Relaxed structures: Pm-3n V3Sb(100) on Pnma GeS(100)

4 cells of V3Sb(100) on 6 of GeS(100), with [001] along [012]; the film is strained by +4.0% and −4.5% in the plane and +0.6% along its normal. The learned potential PET-MAD placed the film on the substrate, for up to three pairs of terminations. DFT then relaxed up to 6 Å on each side of the interface, with the rest of the substrate held and the rest of the film rigid, and the same atoms of each slab alone.

The interface (60 Ge, 60 S, 20 Sb and 60 V atoms), relaxed in r2SCAN+rVV10:
200
Lattice="3.6021 8.8186 0 -10.8062 0 0 0 0 50.4" pbc="T T F"
Ge -8.105 2.646 6.723
Ge -4.503 2.646 6.723
Ge -0.901 2.646 6.723
Ge -4.503 7.055 6.723
Ge -0.901 7.055 6.723
Ge 2.701 7.055 6.723
S -6.301 4.247 7.034
S -2.699 4.247 7.034
S 0.903 4.247 7.034
S -6.301 8.656 7.034
S -2.699 8.656 7.034
S 0.903 8.656 7.034
S -8.101 2.056 9.065
S -4.499 2.056 9.065
S -0.897 2.056 9.065
S -8.101 6.465 9.065
S -4.499 6.465 9.065
S -0.897 6.465 9.065
Ge -9.902 0.457 9.366
Ge -6.3 0.457 9.366
Ge -2.698 0.457 9.366
Ge -6.3 4.867 9.366
Ge -2.698 4.867 9.366
Ge 0.904 4.867 9.366
Ge -8.105 3.83 12.088
Ge -4.503 3.83 12.088
Ge -0.9 3.83 12.088
Ge -4.503 8.239 12.088
Ge -0.901 8.239 12.088
Ge 2.702 8.239 12.088
S -6.304 2.235 12.383
S -2.702 2.235 12.383
S 0.9 2.235 12.383
S -6.304 6.644 12.383
S -2.702 6.644 12.383
S 0.901 6.644 12.383
S -8.105 0.03 14.453
S -4.503 0.03 14.453
S -0.9 0.03 14.453
S -8.105 4.44 14.453
S -4.503 4.44 14.453
S -0.901 4.44 14.453
Ge -9.906 1.626 14.748
Ge -6.304 1.626 14.748
Ge -2.702 1.626 14.748
Ge -6.304 6.035 14.748
Ge -2.702 6.035 14.748
Ge 0.9 6.035 14.748
Ge -8.105 2.784 17.347
Ge -4.503 2.784 17.347
Ge -0.9 2.784 17.347
Ge -4.503 7.193 17.347
Ge -0.9 7.193 17.347
Ge 2.702 7.193 17.347
S -6.304 4.379 17.643
S -2.702 4.379 17.643
S 0.901 4.379 17.643
S -6.304 8.788 17.643
S -2.702 8.788 17.643
S 0.901 8.788 17.643
S -8.105 2.174 19.712
S -4.503 2.174 19.712
S -0.9 2.174 19.712
S -8.105 6.584 19.712
S -4.503 6.584 19.712
S -0.9 6.584 19.712
Ge -9.906 0.579 20.008
Ge -6.304 0.579 20.008
Ge -2.702 0.579 20.008
Ge -6.304 4.988 20.008
Ge -2.702 4.988 20.008
Ge 0.901 4.988 20.008
Ge -8.105 3.83 22.607
Ge -4.503 3.83 22.607
Ge -0.9 3.83 22.607
Ge -4.503 8.239 22.607
Ge -0.901 8.239 22.607
Ge 2.702 8.239 22.607
S -6.304 2.235 22.902
S -2.702 2.235 22.902
S 0.9 2.235 22.902
S -6.304 6.644 22.902
S -2.702 6.644 22.902
S 0.901 6.644 22.902
S -8.105 0.03 24.972
S -4.503 0.03 24.972
S -0.9 0.03 24.972
S -8.105 4.44 24.972
S -4.503 4.44 24.972
S -0.901 4.44 24.972
Ge -9.906 1.626 25.267
Ge -6.304 1.626 25.267
Ge -2.702 1.626 25.267
Ge -6.304 6.035 25.267
Ge -2.702 6.035 25.267
Ge 0.9 6.035 25.267
Ge -1.112 7.371 27.384
Ge -0.913 3.144 27.576
Ge 2.88 7.331 27.799
Ge -8.106 3.059 27.902
Ge -4.553 7.362 27.866
S -9.877 0.141 27.974
S 0.856 8.786 28.07
S 0.913 4.494 28.248
S -2.661 8.778 28.201
S -2.622 4.633 28.323
Ge -4.455 3.166 28.405
S -6.428 4.562 28.756
S -0.794 2 29.921
Ge -2.298 0.252 30.287
S -4.631 6.79 30.325
S -7.955 1.937 30.387
S 2.718 7.201 30.354
S -4.294 2.8 31.007
Ge -7.045 4.952 31.301
Ge -9.835 1.065 31.431
Ge -2.101 3.263 31.422
Ge -3.829 8.566 31.366
Ge 0.999 5.302 31.466
S -1.086 7.709 31.682
V -6.318 7.369 32.028
V -3.632 0.932 32.314
V -1.643 5.524 32.332
V -8.352 3.159 32.352
V -3.895 3.532 33.548
Sb -4.204 6.26 33.545
Sb 2.125 8.487 33.528
Sb -6.078 1.961 33.622
V 0.06 6.792 33.62
V -8.118 0.193 33.73
Sb 0.228 4.032 33.736
V -6.357 4.66 33.683
V -2.183 8.086 33.683
V -10.217 1.368 33.81
V -1.836 2.331 33.806
V 2.347 5.766 33.753
V -6.454 7.406 34.732
V -3.78 0.826 34.791
V -2.004 5.231 34.759
V -8.294 3.002 34.851
V -6.44 0.792 36.093
V -1.113 0.806 36.091
V -5.603 3.03 36.093
Sb -2.898 3.035 36.129
Sb -7.365 5.214 36.134
V -4.652 5.21 36.075
V 0.721 5.238 36.119
V -3.786 7.419 36.059
Sb -1.055 7.411 36.09
V 1.666 7.392 36.087
Sb -9.168 0.772 36.166
V -0.158 2.95 36.151
V -3.765 0.803 37.361
V -8.26 3.004 37.365
V -1.966 5.226 37.364
V -6.477 7.401 37.357
V -8.087 0.209 38.56
V 0.547 1.388 38.56
Sb -6.023 1.901 38.559
V -1.783 2.413 38.56
V -3.956 3.592 38.56
Sb 0.281 4.106 38.559
V -6.286 4.618 38.56
V 2.348 5.797 38.56
Sb -4.222 6.31 38.559
V 0.018 6.823 38.56
V -2.154 8.002 38.56
Sb 2.082 8.515 38.559
V -3.772 0.797 39.753
V -8.275 3.001 39.753
V -1.971 5.206 39.753
V -6.474 7.41 39.753
Sb -9.176 0.798 40.93
Sb -2.873 3.002 40.93
Sb -7.375 5.207 40.93
Sb -1.071 7.412 40.93
V -6.434 0.774 41.077
V -1.111 0.822 41.076
V -5.614 3.027 41.076
V -0.13 2.979 41.077
V -4.633 5.184 41.077
V 0.69 5.232 41.076
V -3.813 7.436 41.076
V 1.671 7.388 41.077
V -3.772 0.798 42.341
V -8.275 3.002 42.341
V -1.971 5.207 42.341
V -6.474 7.412 42.341
V -8.093 0.218 43.248
V -1.79 2.423 43.248
V -6.292 4.627 43.248
V 0.011 6.832 43.248
V 0.557 1.378 43.253
V -3.946 3.583 43.253
V 2.358 5.788 43.253
V -2.145 7.992 43.253
Sb -6.022 1.904 43.68
Sb 0.282 4.109 43.68
Sb -4.221 6.313 43.68
Sb 2.083 8.518 43.68

The strained slab of Pm-3n V3Sb(100) alone (20 Sb and 60 V atoms), relaxed in r2SCAN+rVV10:
80
Lattice="3.6021 8.8186 0 -10.8062 0 0 0 0 25.6" pbc="T T F"
V -1.611 6.086 7.164
V -0.483 8.769 7.164
V -8.249 3.018 7.279
V -6.46 7.403 7.263
Sb -5.95 1.871 8.106
Sb 0.253 4.162 8.105
Sb -4.191 6.262 8.107
Sb 2.102 8.593 8.104
V -8.154 0.24 8.346
V -10.178 1.424 8.389
V -6.321 4.615 8.388
V -8.35 5.79 8.352
V -1.811 2.458 8.483
V -3.886 3.576 8.484
V 0.106 6.849 8.52
V -2.195 8.003 8.522
V -3.707 0.847 9.389
V -8.25 3.016 9.44
V -1.987 5.187 9.389
V -6.449 7.426 9.426
V -6.428 0.811 10.729
V -1.062 0.819 10.712
V -5.576 3.023 10.712
V -0.116 3.01 10.711
V -4.63 5.213 10.714
V 0.737 5.222 10.73
V -3.773 7.427 10.735
V 1.685 7.424 10.736
Sb -9.147 0.808 10.807
Sb -7.351 5.225 10.809
Sb -1.044 7.426 10.838
Sb -2.845 3.017 10.852
V -3.758 0.81 12.056
V -8.25 3.016 12.055
V -1.937 5.225 12.055
V -6.449 7.426 12.06
V -8.063 0.223 13.223
V 0.571 1.401 13.223
Sb -5.999 1.915 13.223
V -1.76 2.427 13.223
V -3.932 3.606 13.223
Sb 0.305 4.119 13.223
V -6.262 4.632 13.223
V 2.372 5.811 13.223
Sb -4.198 6.324 13.223
V 0.041 6.837 13.223
V -2.131 8.015 13.223
Sb 2.106 8.529 13.223
V -3.749 0.81 14.416
V -8.251 3.015 14.416
V -1.948 5.22 14.416
V -6.45 7.424 14.416
Sb -9.152 0.811 15.594
Sb -2.849 3.016 15.594
Sb -7.351 5.221 15.594
Sb -1.048 7.425 15.594
V -6.41 0.788 15.741
V -1.088 0.836 15.74
V -5.59 3.041 15.74
V -0.107 2.993 15.741
V -4.609 5.197 15.741
V 0.713 5.245 15.74
V -3.789 7.45 15.74
V 1.694 7.402 15.741
V -3.748 0.811 17.005
V -8.251 3.016 17.005
V -1.947 5.221 17.005
V -6.45 7.426 17.005
V -8.069 0.232 17.911
V -10.226 1.392 17.916
V -1.766 2.436 17.911
V -3.922 3.597 17.916
V -6.269 4.641 17.911
V -8.425 5.801 17.916
V 0.035 6.846 17.911
V -2.121 8.006 17.916
Sb -5.998 1.918 18.343
Sb 0.306 4.122 18.343
Sb -4.197 6.327 18.343
Sb 2.107 8.531 18.343

The interface (60 Ge, 60 S, 20 Sb and 60 V atoms), relaxed in r2SCAN+rVV10:
200
Lattice="3.6021 8.8186 0 -10.8062 0 0 0 0 51.2" pbc="T T F"
Ge -8.105 2.646 6.849
Ge -4.503 2.646 6.849
Ge -0.901 2.646 6.849
Ge -4.503 7.055 6.849
Ge -0.901 7.055 6.849
Ge 2.701 7.055 6.849
S -6.301 4.247 7.16
S -2.699 4.247 7.16
S 0.903 4.247 7.16
S -6.301 8.656 7.16
S -2.699 8.656 7.16
S 0.903 8.656 7.16
S -8.101 2.056 9.191
S -4.499 2.056 9.191
S -0.897 2.056 9.191
S -8.101 6.465 9.191
S -4.499 6.465 9.191
S -0.897 6.465 9.191
Ge -9.902 0.457 9.492
Ge -6.3 0.457 9.492
Ge -2.698 0.457 9.492
Ge -6.3 4.867 9.492
Ge -2.698 4.867 9.492
Ge 0.904 4.867 9.492
Ge -8.105 3.83 12.214
Ge -4.503 3.83 12.214
Ge -0.9 3.83 12.214
Ge -4.503 8.239 12.214
Ge -0.901 8.239 12.214
Ge 2.702 8.239 12.214
S -6.304 2.235 12.509
S -2.702 2.235 12.509
S 0.9 2.235 12.509
S -6.304 6.644 12.509
S -2.702 6.644 12.509
S 0.901 6.644 12.509
S -8.105 0.03 14.579
S -4.503 0.03 14.579
S -0.9 0.03 14.579
S -8.105 4.44 14.579
S -4.503 4.44 14.579
S -0.901 4.44 14.579
Ge -9.906 1.626 14.874
Ge -6.304 1.626 14.874
Ge -2.702 1.626 14.874
Ge -6.304 6.035 14.874
Ge -2.702 6.035 14.874
Ge 0.9 6.035 14.874
Ge -8.105 2.784 17.473
Ge -4.503 2.784 17.473
Ge -0.9 2.784 17.473
Ge -4.503 7.193 17.473
Ge -0.9 7.193 17.473
Ge 2.702 7.193 17.473
S -6.304 4.379 17.769
S -2.702 4.379 17.769
S 0.901 4.379 17.769
S -6.304 8.788 17.769
S -2.702 8.788 17.769
S 0.901 8.788 17.769
S -8.105 2.174 19.838
S -4.503 2.174 19.838
S -0.9 2.174 19.838
S -8.105 6.584 19.838
S -4.503 6.584 19.838
S -0.9 6.584 19.838
Ge -9.906 0.579 20.134
Ge -6.304 0.579 20.134
Ge -2.702 0.579 20.134
Ge -6.304 4.988 20.134
Ge -2.702 4.988 20.134
Ge 0.901 4.988 20.134
Ge -8.105 3.83 22.733
Ge -4.503 3.83 22.733
Ge -0.9 3.83 22.733
Ge -4.503 8.239 22.733
Ge -0.901 8.239 22.733
Ge 2.702 8.239 22.733
S -6.304 2.235 23.028
S -2.702 2.235 23.028
S 0.9 2.235 23.028
S -6.304 6.644 23.028
S -2.702 6.644 23.028
S 0.901 6.644 23.028
S -8.105 0.03 25.098
S -4.503 0.03 25.098
S -0.9 0.03 25.098
S -8.105 4.44 25.098
S -4.503 4.44 25.098
S -0.901 4.44 25.098
Ge -9.906 1.626 25.393
Ge -6.304 1.626 25.393
Ge -2.702 1.626 25.393
Ge -6.304 6.035 25.393
Ge -2.702 6.035 25.393
Ge 0.9 6.035 25.393
Ge -4.417 7.515 27.449
Ge -0.817 3.206 27.526
Ge -4.626 3.201 27.559
Ge 2.7 7.52 27.565
Ge -8.067 2.924 27.957
Ge -0.863 7.269 27.978
S -2.735 4.624 28.112
S -9.893 0.103 28.191
S -2.659 0.133 28.151
S -6.316 4.55 28.225
S -2.697 8.783 28.2
S 0.904 4.458 28.332
S -7.999 2.283 30.279
S -0.947 6.94 30.384
Ge -2.435 5.048 30.618
Ge -9.435 0.418 30.681
Ge -2.615 0.67 30.672
Ge -5.885 1.224 31.081
S 2.295 7.544 31.108
Ge 0.823 5.788 31.34
S -4.169 6.433 31.333
S -0.511 1.817 31.363
S -4.812 3.317 31.406
Ge -6.769 4.767 31.816
Sb -3.617 0.447 33.421
Sb -8.147 2.648 33.392
Sb -1.742 4.811 33.417
V -0.876 0.495 33.485
V -0.018 2.673 33.547
V -4.493 4.99 33.455
V -3.512 7.052 33.51
V 1.838 7.103 33.511
V -6.309 0.542 33.613
V -5.404 2.617 33.555
V 0.969 4.85 33.586
Sb -6.255 7.202 33.554
V -7.166 4.886 34.611
V -8.936 0.513 34.707
V -2.664 2.639 34.691
V -0.878 7.059 34.653
V -4.643 1.053 35.921
Sb -0.412 1.561 35.944
V -7.011 2.087 35.882
V -9.127 3.257 35.918
Sb -4.914 3.78 35.92
V -0.688 4.284 35.918
V -2.828 5.459 35.908
Sb 1.388 5.985 35.947
V -5.19 6.486 35.928
V 1.095 8.7 35.892
V -7.351 7.671 35.959
Sb -3.116 8.172 35.961
V -8.973 0.463 37.097
V -2.662 2.665 37.075
V -7.165 4.876 37.067
V -0.869 7.07 37.082
V -0.819 0.431 38.372
V -6.294 0.487 38.372
Sb -3.557 0.458 38.371
V -5.322 2.636 38.372
Sb -8.06 2.662 38.371
V 0.01 2.691 38.372
V 0.982 4.841 38.372
V -4.493 4.896 38.372
Sb -1.756 4.867 38.371
V -3.521 7.045 38.372
Sb -6.259 7.072 38.371
V 1.811 7.101 38.372
V -8.96 0.458 39.609
V -2.657 2.662 39.609
V -7.159 4.867 39.609
V -0.856 7.072 39.609
V -4.634 1.046 40.83
Sb -0.404 1.563 40.78
V -6.978 2.08 40.827
V -9.136 3.251 40.83
Sb -4.907 3.768 40.78
V -0.674 4.284 40.827
V -2.833 5.455 40.83
Sb 1.397 5.972 40.78
V -5.177 6.489 40.827
V -7.335 7.66 40.83
Sb -3.106 8.177 40.78
V 1.127 8.694 40.827
V -8.961 0.461 42.096
V -2.657 2.665 42.096
V -7.16 4.87 42.096
V -0.856 7.075 42.096
V -6.328 0.34 43.26
V -0.78 0.586 43.258
V -0.024 2.545 43.26
V -5.282 2.79 43.258
V -4.527 4.75 43.26
V 1.022 4.995 43.258
V 1.777 6.954 43.26
V -3.481 7.2 43.258
Sb -3.553 0.459 43.37
Sb -8.055 2.663 43.37
Sb -1.752 4.868 43.37
Sb -6.254 7.073 43.37
V -9.02 0.485 44.341
V -2.717 2.69 44.341
V -7.219 4.894 44.341
V -0.916 7.099 44.341

The strained slab of Pm-3n V3Sb(100) alone (20 Sb and 60 V atoms), relaxed in r2SCAN+rVV10:
80
Lattice="3.6021 8.8186 0 -10.8062 0 0 0 0 25.6" pbc="T T F"
Sb -3.498 0.418 7.22
Sb -7.896 2.547 7.22
Sb -1.698 4.833 7.219
Sb -6.096 6.961 7.219
V -0.788 0.141 7.674
V -6.15 0.451 7.725
V -5.249 2.498 7.724
V 0.202 2.829 7.673
V 1.01 4.551 7.673
V -4.345 4.881 7.724
V -3.445 6.929 7.726
V 2.001 7.237 7.673
V -8.801 0.362 8.682
V -2.591 2.607 8.679
V -7.007 4.774 8.68
V -0.795 7.018 8.682
V -4.505 0.978 9.875
V -6.893 1.994 9.876
V -8.988 3.164 9.886
V -0.608 4.216 9.886
V -2.705 5.387 9.876
V -5.091 6.403 9.875
V -7.188 7.574 9.887
V 1.193 8.625 9.887
Sb -0.295 1.486 9.96
Sb -4.799 3.691 10.02
Sb 1.504 5.895 9.96
Sb -2.997 8.1 10.028
V -8.856 0.383 11.104
V -2.542 2.588 11.099
V -7.055 4.792 11.099
V -0.74 6.997 11.104
V -6.185 0.412 12.387
Sb -3.448 0.383 12.387
V -0.71 0.356 12.387
Sb -7.951 2.587 12.387
V -5.213 2.561 12.387
V 0.118 2.616 12.387
V -4.384 4.821 12.387
Sb -1.647 4.792 12.387
V 1.091 4.766 12.387
Sb -6.15 6.997 12.387
V -3.411 6.97 12.387
V 1.92 7.026 12.387
V -8.851 0.383 13.624
V -2.548 2.587 13.624
V -7.05 4.792 13.624
V -0.747 6.996 13.624
V -4.525 0.971 14.845
Sb -0.295 1.488 14.795
V -6.869 2.005 14.842
V -9.027 3.176 14.845
Sb -4.798 3.693 14.795
V -0.565 4.209 14.842
V -2.724 5.38 14.845
Sb 1.506 5.897 14.795
V -5.068 6.414 14.842
V -7.226 7.585 14.845
Sb -2.997 8.102 14.795
V 1.236 8.619 14.842
V -8.852 0.386 16.111
V -2.548 2.59 16.111
V -7.051 4.795 16.111
V -0.747 7 16.111
V -6.219 0.265 17.275
V -0.67 0.511 17.273
V 0.085 2.47 17.275
V -5.173 2.715 17.273
V -4.418 4.675 17.275
V 1.131 4.92 17.273
V 1.886 6.879 17.275
V -3.372 7.125 17.273
Sb -3.444 0.384 17.385
Sb -7.946 2.588 17.385
Sb -1.643 4.793 17.385
Sb -6.145 6.997 17.385
V -8.911 0.41 18.356
V -2.608 2.615 18.356
V -7.11 4.819 18.356
V -0.807 7.024 18.356
